Relaxed structures from a DFT study of Au on Se's site in free-standing monolayer InSe

They can include metastable forms and reference structures, such as a clean host or a free molecule. Learned potentials proposed many of the starting structures, and made any amorphous part.

A slab (AuIn72Se71, charge +2, net moment 1 μB), relaxed in r2SCAN+rVV10:
144
Lattice="24.0428 0 0 -12.0214 20.8217 0 0 0 21" pbc="T T F"
Se 0.001 2.313 7.749
Se 4.04 2.3 7.827
Se 20.006 2.301 7.826
Se -2.007 5.817 7.827
Se 2.009 5.818 7.826
Se -9.991 19.644 7.829
Se 9.993 19.644 7.827
Se 8.017 2.317 7.882
Se 12.022 2.319 7.888
Se 16.027 2.317 7.881
Se 6.01 5.783 7.885
Se 10.014 5.776 7.918
Se 14.031 5.776 7.916
Se 18.033 5.784 7.883
Se -4.01 9.254 7.882
Se 0.001 9.263 7.872
Se 4.012 9.254 7.883
Se 8.006 9.254 7.917
Se 16.037 9.254 7.913
Se -6.016 12.721 7.89
Se -2.012 12.718 7.91
Se 2.013 12.718 7.909
Se 6.017 12.721 7.89
Se 10.015 12.733 7.916
Se 14.029 12.732 7.913
Se -8.016 16.192 7.882
Se -4.016 16.19 7.91
Se 4.018 16.19 7.91
Se 8.018 16.191 7.883
Se 12.023 16.194 7.884
Se -6.002 19.66 7.872
Se -2.004 19.676 7.907
Se 2.005 19.675 7.908
Se 6.003 19.66 7.872
Se 12.023 9.255 7.96
Se 0.001 16.194 7.953
In 0 -0.002 8.995
In -2.005 3.47 8.993
In 2.007 3.471 8.991
In 18.03 3.47 9.148
In -4.008 6.944 9.149
In 0.001 6.947 9.122
In 10.018 17.348 9.149
In -8.008 20.818 9.123
In 8.01 20.818 9.123
In 8.003 0.01 9.163
In 12.022 0.017 9.174
In 16.041 0.01 9.163
In 6.015 3.469 9.15
In 10.018 3.454 9.177
In 14.027 3.455 9.177
In 4.009 6.944 9.15
In 8.005 6.935 9.174
In 12.023 6.917 9.18
In 16.039 6.937 9.173
In -5.997 10.416 9.177
In -2.006 10.395 9.163
In 2.007 10.395 9.164
In 5.997 10.418 9.178
In 9.999 10.424 9.181
In 14.048 10.424 9.181
In -8.003 13.889 9.177
In -4.022 13.872 9.174
In 0.001 13.855 9.169
In 4.023 13.872 9.174
In 8.003 13.889 9.178
In 12.024 13.891 9.174
In -10.015 17.349 9.151
In -6.026 17.357 9.163
In -2.025 17.365 9.169
In 2.027 17.365 9.169
In 6.027 17.356 9.163
In 2.095 3.523 11.775
In 21.949 3.523 11.777
In 12.023 20.718 11.779
In 4.004 0.002 11.908
In 7.996 0.01 11.949
In 16.049 0.011 11.949
In 20.041 0.002 11.906
In 6.007 3.472 11.941
In 18.037 3.473 11.939
In -4.006 6.936 11.94
In 0.001 6.936 11.907
In 4.007 6.935 11.942
In -2.002 10.387 11.949
In 2.003 10.388 11.95
In -6.03 17.363 11.949
In 6.031 17.363 11.949
In 10.024 17.355 11.94
In 14.021 17.354 11.942
In 12.022 0.017 11.961
In 10.012 3.453 11.964
In 14.032 3.454 11.964
In 8.002 6.934 11.963
In 12.023 6.916 11.972
In 16.042 6.935 11.962
In -5.994 10.412 11.964
In 5.994 10.413 11.965
In 9.998 10.424 11.972
In 14.049 10.425 11.972
In -8.005 13.894 11.964
In -4.022 13.872 11.961
In 0.001 13.853 11.962
In 4.023 13.872 11.962
In 8.005 13.895 11.965
In 12.023 13.895 11.963
In -2.027 17.366 11.961
In 2.028 17.366 11.962
Au 0.002 2.316 13.041
Se 3.946 2.317 13.191
Se 7.989 2.315 13.238
Se 16.056 2.316 13.237
Se 20.097 2.317 13.19
Se -1.976 5.729 13.191
Se 1.976 5.728 13.191
Se 5.992 5.773 13.228
Se 10.007 5.774 13.227
Se 14.038 5.774 13.228
Se 18.052 5.773 13.228
Se -3.995 9.23 13.237
Se 0.001 9.221 13.219
Se 3.996 9.23 13.238
Se 8.001 9.249 13.229
Se 16.043 9.249 13.232
Se 12.023 9.254 13.192
Se -6.015 12.722 13.25
Se -2.01 12.706 13.217
Se 2.011 12.706 13.219
Se 10.017 12.74 13.23
Se 14.028 12.739 13.232
Se -8.028 16.216 13.238
Se -4.025 16.197 13.217
Se 0.001 16.195 13.178
Se 4.027 16.197 13.218
Se 8.03 16.217 13.237
Se 12.022 16.216 13.23
Se -10.05 19.716 13.192
Se -6.038 19.681 13.219
Se -2.015 19.68 13.219
Se 2.016 19.68 13.219
Se 6.04 19.681 13.218
Se 10.052 19.716 13.191
Se 12.022 2.318 13.251
Se 6.015 12.722 13.251

A slab (AuIn72Se71, charge +1), relaxed in r2SCAN+rVV10:
144
Lattice="24.0428 0 0 -12.0214 20.8217 0 0 0 21" pbc="T T F"
Se -0.002 2.312 7.749
Se 4.042 2.299 7.835
Se 19.999 2.299 7.832
Se -2.011 5.82 7.834
Se 2.009 5.821 7.835
Se -9.99 19.64 7.836
Se 9.988 19.64 7.835
Se 8.022 2.312 7.897
Se 12.02 2.313 7.907
Se 16.018 2.312 7.896
Se 6.018 5.788 7.892
Se 10.02 5.784 7.908
Se 14.02 5.784 7.907
Se 18.023 5.788 7.891
Se -4.012 9.261 7.896
Se -0.001 9.273 7.878
Se 4.01 9.261 7.897
Se 8.015 9.256 7.908
Se 12.02 9.253 7.913
Se 16.025 9.256 7.907
Se -6.012 12.723 7.906
Se -2.005 12.729 7.898
Se 2.003 12.729 7.898
Se 6.01 12.723 7.907
Se 10.016 12.72 7.908
Se 14.024 12.72 7.908
Se -8.011 16.186 7.897
Se -4.004 16.19 7.898
Se -0.001 16.194 7.9
Se 4.001 16.19 7.898
Se 8.008 16.186 7.896
Se 12.02 16.184 7.892
Se -5.995 19.654 7.877
Se -2 19.662 7.898
Se 1.997 19.661 7.897
Se 5.992 19.654 7.878
In 2.006 3.471 8.991
In 22.034 3.471 8.992
In 12.02 20.816 8.994
In -0.001 6.959 9.124
In -7.999 20.811 9.126
In 7.996 20.812 9.124
In 12.02 -0.002 9.179
In 6.022 3.474 9.154
In 10.022 3.472 9.183
In 14.019 3.472 9.182
In 18.019 3.473 9.152
In 4.016 6.948 9.154
In 8.022 6.945 9.181
In 12.02 6.942 9.188
In 16.019 6.944 9.18
In 20.025 6.948 9.153
In -2.006 10.419 9.167
In 2.004 10.419 9.168
In 6.014 10.413 9.183
In 10.018 10.409 9.189
In 14.022 10.409 9.188
In 18.026 10.413 9.182
In -4.008 13.88 9.179
In -0.001 13.883 9.177
In 4.005 13.881 9.18
In 8.013 13.874 9.183
In 12.02 13.871 9.18
In 16.028 13.874 9.182
In -6.004 17.345 9.168
In -2.002 17.349 9.177
In 2 17.349 9.177
In 6.002 17.344 9.168
In 10.014 17.337 9.154
In 14.026 17.338 9.154
In -4 20.817 9.168
In 3.997 20.817 9.167
In 2.095 3.522 11.776
In 21.943 3.523 11.776
In 12.021 20.715 11.778
In 6.016 3.477 11.944
In 18.025 3.476 11.941
In 0 6.948 11.908
In 4.015 6.94 11.944
In 20.025 6.941 11.942
In 10.02 17.342 11.943
In 14.02 17.342 11.944
In -8.007 20.816 11.909
In 8.006 20.817 11.908
In 10.016 3.471 11.969
In 14.024 3.471 11.969
In 8.019 6.943 11.967
In 12.02 6.94 11.975
In 16.021 6.943 11.966
In -2.003 10.412 11.953
In 2.001 10.413 11.953
In 6.011 10.408 11.97
In 10.017 10.41 11.975
In 14.023 10.41 11.975
In 18.029 10.409 11.968
In -4.007 13.88 11.965
In -0.001 13.881 11.963
In 4.005 13.881 11.965
In 8.015 13.879 11.969
In 12.02 13.874 11.967
In 16.026 13.879 11.969
In -2.004 17.35 11.963
In 2.002 17.35 11.963
In -6.009 17.351 11.953
In 6.007 17.35 11.953
In -4.007 20.818 11.953
In -0.001 20.819 11.965
In 4.004 20.818 11.952
Au -0.002 2.314 13.034
Se 3.948 2.316 13.185
Se 7.993 2.31 13.233
Se 12.02 2.311 13.243
Se 16.047 2.311 13.231
Se 20.092 2.316 13.185
Se -1.978 5.732 13.184
Se 1.976 5.731 13.185
Se 5.999 5.777 13.231
Se 10.013 5.781 13.248
Se 14.028 5.781 13.248
Se 18.042 5.776 13.228
Se -3.997 9.237 13.232
Se -0.001 9.229 13.219
Se 3.994 9.237 13.233
Se 8.01 9.251 13.249
Se 16.031 9.25 13.248
Se -6.011 12.724 13.243
Se -2.003 12.717 13.238
Se 2.001 12.717 13.239
Se 6.008 12.724 13.244
Se 10.017 12.728 13.248
Se 14.023 12.728 13.248
Se -8.024 16.212 13.232
Se -4.013 16.198 13.238
Se -0.001 16.193 13.24
Se 4.011 16.198 13.238
Se 8.021 16.212 13.233
Se 12.02 16.206 13.23
Se -10.05 19.713 13.185
Se -6.032 19.675 13.221
Se -2.011 19.666 13.238
Se 2.009 19.666 13.238
Se 6.03 19.676 13.218
Se 10.048 19.713 13.184
Se 12.02 9.253 13.251

A slab (AuIn72Se71, net moment 1 μB), relaxed in r2SCAN+rVV10:
144
Lattice="24.0428 0 0 -12.0214 20.8217 0 0 0 21" pbc="T T F"
Se 4.042 2.324 7.791
Se 8.039 2.315 7.804
Se 12.033 2.309 7.806
Se 16.031 2.305 7.817
Se 20.023 2.284 7.799
Se -1.988 5.784 7.821
Se 2.029 5.809 7.791
Se 6.035 5.797 7.805
Se 10.042 5.792 7.802
Se 14.044 5.787 7.815
Se 18.05 5.776 7.836
Se -4.003 9.239 7.841
Se 0.003 9.243 7.836
Se 4.02 9.275 7.803
Se 8.034 9.27 7.802
Se 12.041 9.265 7.815
Se 16.043 9.255 7.831
Se -6.014 12.722 7.844
Se -2.011 12.716 7.827
Se 1.995 12.718 7.822
Se 6.012 12.736 7.805
Se 10.03 12.738 7.814
Se 14.034 12.734 7.83
Se -8.024 16.204 7.84
Se -4.018 16.192 7.827
Se -0.014 16.187 7.823
Se 3.992 16.187 7.817
Se 8.008 16.199 7.815
Se 12.024 16.212 7.834
Se -10.01 19.677 7.819
Se -6.019 19.673 7.835
Se -2.014 19.661 7.822
Se 1.99 19.656 7.817
Se 5.996 19.656 7.83
Se 9.985 19.666 7.795
Se 0.07 2.35 7.868
In 4.005 0.033 9.101
In 8.012 0.01 9.098
In 12.012 0 9.092
In 24.024 -0.002 9.053
In 2.102 3.527 9.138
In 6.037 3.479 9.074
In 10.036 3.478 9.078
In 14.03 3.471 9.086
In 18.038 3.455 9.093
In 22.035 3.453 9.051
In -3.986 6.925 9.118
In 0.029 6.923 9.102
In 12.04 6.948 9.086
In 16.043 6.939 9.101
In 4.028 6.959 9.074
In 8.04 6.955 9.076
In -6 10.406 9.117
In -1.999 10.405 9.107
In 2.012 10.404 9.098
In 6.027 10.422 9.077
In 10.034 10.422 9.085
In 14.039 10.418 9.101
In -8.013 13.892 9.116
In -4.006 13.882 9.108
In -0.007 13.874 9.1
In 4.003 13.873 9.091
In 8.017 13.883 9.084
In 12.028 13.893 9.1
In -2.014 17.349 9.1
In 1.99 17.344 9.095
In 5.996 17.338 9.094
In -10.02 17.376 9.116
In -6.015 17.358 9.107
In 10.007 17.362 9.091
In 3.989 20.815 9.095
In 8 20.811 9.11
In 21.923 3.305 11.828
In 11.812 20.802 11.83
In 7.998 0.013 11.884
In 11.999 -0.002 11.877
In 3.974 0.055 11.887
In 17.993 3.45 11.88
In 6.083 3.491 11.859
In 10.047 3.481 11.862
In 14.017 3.471 11.869
In 2.18 3.578 11.941
In -3.963 6.881 11.905
In 0.032 6.888 11.889
In 16.045 6.94 11.886
In 4.063 6.996 11.859
In 8.052 6.962 11.859
In 12.044 6.951 11.87
In -5.994 10.395 11.902
In -1.999 10.394 11.89
In 2.007 10.393 11.884
In 6.035 10.432 11.861
In 10.039 10.424 11.87
In 14.042 10.42 11.886
In -8.02 13.904 11.902
In -4.009 13.88 11.893
In -0.013 13.869 11.885
In 3.995 13.863 11.877
In 8.011 13.872 11.868
In 12.029 13.894 11.884
In -2.021 17.348 11.884
In 1.98 17.338 11.879
In 5.979 17.322 11.878
In 9.98 17.324 11.878
In -10.049 17.419 11.903
In -6.024 17.365 11.89
In 3.965 20.809 11.879
In 7.951 20.783 11.903
Au 0.082 2.359 12.986
Se -1.951 5.641 13.131
Se 6.052 5.808 13.129
Se 10.043 5.793 13.142
Se 0.001 9.219 13.149
Se 8.035 9.271 13.141
Se 10.023 12.735 13.15
Se -6.044 19.684 13.148
Se -10.118 19.781 13.128
Se 4.139 2.337 13.201
Se 8.066 2.326 13.156
Se 12.028 2.312 13.153
Se 15.996 2.298 13.159
Se 19.942 2.262 13.207
Se 14.037 5.782 13.151
Se 18.041 5.761 13.159
Se 2.092 5.893 13.203
Se -3.988 9.211 13.167
Se 16.036 9.249 13.169
Se 4.044 9.295 13.156
Se 12.035 9.261 13.151
Se -6.014 12.723 13.165
Se -2.011 12.71 13.166
Se 1.992 12.709 13.155
Se 6.012 12.73 13.152
Se 14.025 12.732 13.168
Se -8.043 16.233 13.166
Se -4.024 16.197 13.166
Se -0.021 16.183 13.158
Se 3.977 16.173 13.156
Se 7.984 16.171 13.157
Se 12.006 16.212 13.157
Se 5.948 19.629 13.162
Se 9.922 19.601 13.209
Se -2.024 19.663 13.155
Se 1.969 19.65 13.157

A slab (AuIn72Se71, net moment 1 μB), relaxed in r2SCAN+rVV10:
144
Lattice="24.0428 0 0 -12.0214 20.8217 0 0 0 21" pbc="T T F"
Se -0.101 2.255 7.629
Se 4.045 2.298 7.91
Se 16.006 2.31 7.936
Se 19.986 2.29 7.853
Se -1.993 5.823 7.867
Se 2.009 5.825 7.907
Se 18.031 5.787 7.937
Se 8.001 16.178 7.939
Se 12.022 16.195 7.943
Se 5.976 19.645 7.919
Se 9.975 19.636 7.861
Se -9.982 19.658 7.878
Se 1.982 19.658 7.95
Se 8.001 2.323 7.981
Se 12.007 2.315 7.969
Se 5.999 5.777 8.034
Se 10.013 5.786 7.981
Se 14.021 5.787 7.959
Se 4.008 9.239 7.98
Se 8.013 9.25 7.981
Se -4.008 9.257 7.953
Se 0.007 9.261 7.97
Se 12.022 9.255 7.971
Se 16.029 9.258 7.959
Se -6.011 12.725 7.966
Se -2.007 12.725 7.955
Se 2 12.715 7.969
Se 6.005 12.712 7.97
Se 10.019 12.721 7.96
Se 14.028 12.725 7.96
Se -8.014 16.194 7.956
Se -4.009 16.192 7.956
Se -0.01 16.189 7.961
Se 3.99 16.18 7.95
Se -6.003 19.668 7.973
Se -2.015 19.667 7.969
In 1.909 3.417 8.952
In 24.033 0.009 9.073
In 22.038 3.461 9.061
In 7.996 20.813 9.149
In 3.994 0.002 9.215
In 12.012 -0.001 9.239
In 14.018 3.471 9.23
In 18.031 3.458 9.184
In -3.99 6.928 9.2
In -0.006 6.929 9.208
In 12.023 6.942 9.246
In 16.032 6.941 9.224
In -6.007 10.409 9.236
In -2.006 10.414 9.231
In 10.019 10.412 9.246
In 14.028 10.413 9.239
In -8.014 13.885 9.238
In -4.005 13.882 9.236
In -0.005 13.876 9.237
In 4.002 13.874 9.24
In 8.011 13.875 9.231
In 12.023 13.885 9.228
In -6.009 17.349 9.233
In 1.995 17.346 9.23
In 5.998 17.341 9.21
In -10.02 17.374 9.206
In -2.011 17.35 9.237
In 10.006 17.358 9.19
In 3.99 20.817 9.209
In 8.014 0.012 9.253
In 5.988 3.461 9.298
In 10.005 3.47 9.253
In 3.986 6.927 9.297
In 8.02 6.944 9.271
In 2.014 10.405 9.252
In 6.004 10.401 9.254
Au 0.413 2.547 11.135
In 2.714 3.877 11.723
In 23.978 0.048 11.927
In 22.049 3.386 11.913
In 7.994 20.807 11.936
In 3.982 0.049 12
In 8.015 0.007 12.039
In 10.043 3.471 12.039
In 14.045 3.471 12.014
In 18.049 3.463 11.97
In -3.967 6.897 11.988
In 0.032 6.893 11.993
In 12.039 6.944 12.031
In 16.045 6.939 12.009
In -5.997 10.399 12.022
In -1.997 10.404 12.013
In 2.01 10.408 12.038
In 6.025 10.431 12.04
In 10.03 10.423 12.032
In 14.037 10.417 12.025
In -8.016 13.897 12.023
In -4.004 13.882 12.021
In -0.005 13.878 12.022
In 4.005 13.88 12.025
In 8.026 13.897 12.015
In 12.029 13.895 12.013
In -2.009 17.349 12.022
In 2 17.349 12.015
In 6.005 17.346 11.994
In -10.035 17.406 11.994
In -6.014 17.359 12.016
In 10.021 17.369 11.976
In -0.002 20.82 12.024
In 4 20.819 11.993
In 6.068 3.451 12.087
In 4.02 6.999 12.085
In 8.039 6.954 12.053
Se 20.071 2.286 13.232
Se -1.961 5.671 13.232
Se 10.011 19.706 13.239
Se -10.09 19.753 13.243
Se 12.053 2.311 13.301
Se 16.059 2.309 13.271
Se 6.033 5.796 13.319
Se 10.044 5.786 13.317
Se 14.049 5.782 13.295
Se 18.059 5.764 13.262
Se -3.989 9.212 13.276
Se -0.004 9.218 13.271
Se 16.04 9.247 13.295
Se 8.03 9.274 13.318
Se 12.036 9.261 13.303
Se -6.011 12.722 13.291
Se -2.006 12.715 13.297
Se 1.998 12.728 13.303
Se 10.028 12.744 13.296
Se 14.026 12.735 13.296
Se 6.025 12.752 13.301
Se -8.04 16.228 13.279
Se -4.016 16.196 13.298
Se -0.002 16.193 13.294
Se 4.009 16.2 13.289
Se 8.025 16.222 13.273
Se 12.018 16.226 13.267
Se -6.041 19.677 13.275
Se -2.002 19.658 13.303
Se 2.01 19.664 13.289
Se 6.015 19.667 13.254
Se 4.046 2.292 13.371
Se 8.078 2.299 13.354
Se 2.006 5.826 13.367
Se 4.027 9.315 13.353

A slab (AuIn72Se71, net moment 1 μB), relaxed in r2SCAN+rVV10:
144
Lattice="24.0428 0 0 -12.0214 20.8217 0 0 0 21" pbc="T T F"
Se 4.114 2.254 7.667
Se 2.004 5.902 7.674
Se 8.066 2.306 7.814
Se -2.001 5.816 7.808
Se 6.019 5.789 7.823
Se 10.038 5.787 7.838
Se 4.024 9.301 7.816
Se 8.027 9.268 7.837
Se -9.98 19.642 7.788
Se 12.05 2.31 7.859
Se 16.05 2.312 7.891
Se 20.055 2.298 7.894
Se 14.041 5.783 7.87
Se 18.049 5.773 7.909
Se -4.011 9.251 7.878
Se -0.005 9.273 7.865
Se 12.033 9.259 7.862
Se 16.035 9.252 7.878
Se -6.011 12.721 7.882
Se -2.006 12.73 7.864
Se 2.005 12.742 7.855
Se 6.02 12.749 7.857
Se 10.025 12.736 7.866
Se 14.028 12.728 7.875
Se -8.015 16.187 7.871
Se -4.001 16.187 7.862
Se 0.006 16.197 7.869
Se 4.015 16.206 7.877
Se 8.02 16.21 7.885
Se 12.02 16.211 7.901
Se -5.992 19.649 7.857
Se -1.985 19.657 7.854
Se 2.019 19.666 7.878
Se 6.033 19.678 7.927
Se 10.009 19.685 7.882
Se 0.084 2.351 7.971
In 2.266 3.616 9.002
In 4.009 0.023 9.073
In 8.032 0.005 9.113
In 12.028 -0.001 9.14
In 6.025 3.443 9.052
In -1.998 3.528 9.14
In 10.038 3.473 9.115
In 14.037 3.472 9.148
In 0.024 6.927 9.085
In 8.023 6.945 9.097
In 12.029 6.943 9.132
In 3.992 6.965 9.054
In -2.007 10.42 9.142
In 2.017 10.422 9.117
In 6.023 10.426 9.115
In 10.023 10.415 9.13
In 14.03 10.413 9.148
In -4.004 13.882 9.149
In 0 13.883 9.14
In 4.01 13.886 9.14
In 8.021 13.889 9.144
In -6.004 17.342 9.137
In -10.001 17.377 9.143
In -2.002 17.35 9.139
In -11.964 20.772 9.133
In 16.029 0.002 9.171
In 20.064 0.013 9.206
In 18.055 3.456 9.173
In -3.975 6.939 9.155
In 16.034 6.941 9.157
In -6.008 10.409 9.157
In -8.013 13.881 9.154
In 12.026 13.884 9.152
In 6.013 17.35 9.169
In 2.005 17.352 9.151
In 10.016 17.376 9.164
Au -0.08 2.283 11.21
In 6.01 3.456 11.842
In 2.155 3.57 11.803
In 3.998 6.953 11.844
In 3.954 0.039 11.867
In 8.002 0.009 11.897
In 10.012 3.473 11.899
In 14.002 3.471 11.931
In -3.991 6.933 11.946
In 0.009 6.882 11.879
In 8.019 6.943 11.88
In 12.019 6.942 11.917
In 16.022 6.945 11.941
In -6.011 10.408 11.942
In -2.007 10.406 11.924
In 2.006 10.398 11.9
In 6.011 10.407 11.899
In 10.018 10.408 11.915
In 14.026 10.412 11.933
In -8.018 13.885 11.939
In -4.008 13.882 11.935
In -0.008 13.874 11.925
In 3.996 13.868 11.925
In 8.004 13.861 11.928
In 12.022 13.875 11.935
In -2.015 17.35 11.924
In 1.989 17.343 11.936
In -10.019 17.375 11.934
In -6.019 17.353 11.918
In -0.019 20.818 11.926
In 17.978 3.458 11.962
In 21.778 3.499 11.975
In 5.991 17.33 11.952
In 9.98 17.311 11.952
In 11.906 20.597 11.964
In 3.978 20.815 11.954
In 7.999 20.811 11.994
Se 5.997 5.776 13.107
Se -6.053 19.691 13.143
Se 4.024 2.329 13.172
Se 8.007 2.323 13.165
Se 11.999 2.313 13.198
Se 15.98 2.307 13.236
Se -1.981 5.77 13.249
Se 2.03 5.802 13.182
Se 10.008 5.785 13.177
Se 14.015 5.785 13.207
Se 18.033 5.785 13.211
Se -4.003 9.25 13.215
Se 0.001 9.211 13.151
Se 4.014 9.247 13.167
Se 8.011 9.245 13.176
Se 12.018 9.252 13.197
Se 16.025 9.256 13.218
Se -6.012 12.726 13.211
Se -2.006 12.716 13.207
Se 1.992 12.704 13.194
Se 6.001 12.707 13.196
Se 10.015 12.716 13.203
Se 14.024 12.723 13.215
Se -8.02 16.204 13.208
Se -4.019 16.2 13.205
Se -0.017 16.186 13.203
Se 3.983 16.174 13.216
Se 7.986 16.156 13.231
Se 12.023 16.197 13.202
Se 5.975 19.644 13.23
Se -10.026 19.697 13.234
Se -2.03 19.666 13.192
Se 1.973 19.654 13.217
Se 19.928 2.279 13.333
Se 9.935 19.584 13.327

A slab (AuIn72Se71, charge +1), relaxed in HSE06:
144
Lattice="24.2335 0 0 -12.1167 20.9868 0 0 0 21" pbc="T T F"
Se 0 2.332 7.777
Se 4.07 2.32 7.853
Se 8.085 2.332 7.902
Se 12.117 2.333 7.909
Se 16.149 2.332 7.903
Se 20.163 2.32 7.853
Se 6.065 5.834 7.899
Se 10.1 5.831 7.909
Se 14.134 5.831 7.91
Se 18.168 5.834 7.9
Se -2.025 5.863 7.855
Se 2.025 5.863 7.854
Se -4.042 9.333 7.904
Se 0 9.343 7.889
Se 4.042 9.333 7.903
Se 8.08 9.329 7.909
Se 12.117 9.328 7.913
Se 16.154 9.329 7.91
Se -6.059 12.825 7.909
Se -2.02 12.829 7.902
Se 2.02 12.829 7.901
Se 6.059 12.825 7.909
Se 10.097 12.823 7.909
Se 14.137 12.823 7.909
Se -8.075 16.317 7.903
Se -4.036 16.32 7.901
Se 0 16.323 7.903
Se 4.036 16.32 7.902
Se 8.075 16.317 7.903
Se 12.117 16.315 7.899
Se -10.072 19.8 7.853
Se -6.045 19.813 7.887
Se -2.016 19.82 7.901
Se 2.016 19.82 7.901
Se 6.045 19.813 7.888
Se 10.071 19.8 7.855
In 2.023 3.5 8.995
In 22.21 3.499 8.995
In -12.117 20.983 8.997
In 6.073 3.503 9.143
In 18.162 3.503 9.143
In 0 7.015 9.121
In 4.051 7.005 9.144
In 20.183 7.005 9.145
In 10.095 17.474 9.144
In 14.138 17.475 9.143
In -8.061 20.977 9.12
In 8.061 20.978 9.121
In 12.117 -0.001 9.16
In 10.103 3.501 9.164
In 14.131 3.501 9.164
In 8.087 7.001 9.162
In 12.117 6.998 9.167
In 16.146 7.001 9.163
In -2.021 10.503 9.153
In 2.022 10.503 9.153
In 6.064 10.497 9.164
In 10.099 10.492 9.167
In 14.134 10.493 9.167
In 18.17 10.497 9.164
In -4.038 13.992 9.16
In 0 13.994 9.158
In 4.038 13.992 9.16
In 8.078 13.985 9.164
In 12.117 13.981 9.162
In 16.156 13.985 9.164
In -6.051 17.483 9.152
In -2.017 17.488 9.158
In 2.017 17.488 9.158
In 6.051 17.483 9.153
In -4.03 20.984 9.152
In 4.03 20.984 9.153
In 2.121 3.555 11.794
In 22.111 3.556 11.794
In 12.117 20.875 11.795
In 6.069 3.507 11.946
In 18.164 3.507 11.947
In 0 7.002 11.918
In 4.051 7 11.947
In 20.182 7 11.948
In 10.1 17.477 11.947
In 14.133 17.477 11.947
In -8.071 20.984 11.917
In 8.072 20.984 11.918
In 12.117 -0.001 11.96
In 10.098 3.5 11.964
In 14.135 3.501 11.965
In 8.085 7 11.963
In 12.117 6.997 11.968
In 16.148 7 11.964
In -2.018 10.496 11.953
In 2.018 10.496 11.952
In 6.061 10.493 11.964
In 10.098 10.493 11.968
In 14.135 10.493 11.968
In 18.172 10.493 11.965
In -4.038 13.992 11.96
In 0 13.992 11.958
In 4.038 13.992 11.96
In 8.08 13.99 11.964
In 12.117 13.983 11.963
In 16.154 13.989 11.964
In -6.056 17.489 11.951
In -2.019 17.489 11.957
In 2.019 17.489 11.958
In 6.056 17.489 11.952
In -4.037 20.984 11.951
In 4.037 20.985 11.952
Au 0 2.332 13.092
Se 3.992 2.335 13.174
Se 8.063 2.33 13.21
Se 12.117 2.331 13.217
Se 16.17 2.33 13.211
Se 20.242 2.336 13.176
Se -1.999 5.786 13.176
Se 1.998 5.786 13.175
Se 6.052 5.826 13.21
Se 10.095 5.829 13.221
Se 14.138 5.829 13.222
Se 18.182 5.826 13.211
Se -4.03 9.316 13.211
Se 0 9.306 13.2
Se 4.03 9.315 13.21
Se 8.076 9.326 13.222
Se 12.117 9.328 13.223
Se 16.158 9.326 13.222
Se -6.058 12.826 13.217
Se -2.018 12.82 13.213
Se 2.018 12.82 13.213
Se 6.057 12.826 13.217
Se 10.098 12.828 13.222
Se 14.136 12.829 13.222
Se -8.084 16.338 13.21
Se -4.043 16.327 13.212
Se 0 16.323 13.213
Se 4.043 16.327 13.212
Se 8.084 16.338 13.21
Se 12.117 16.332 13.21
Se -6.076 19.831 13.199
Se -2.025 19.823 13.212
Se 2.024 19.823 13.213
Se 6.076 19.831 13.199
Se -10.124 19.861 13.174
Se 10.125 19.862 13.174
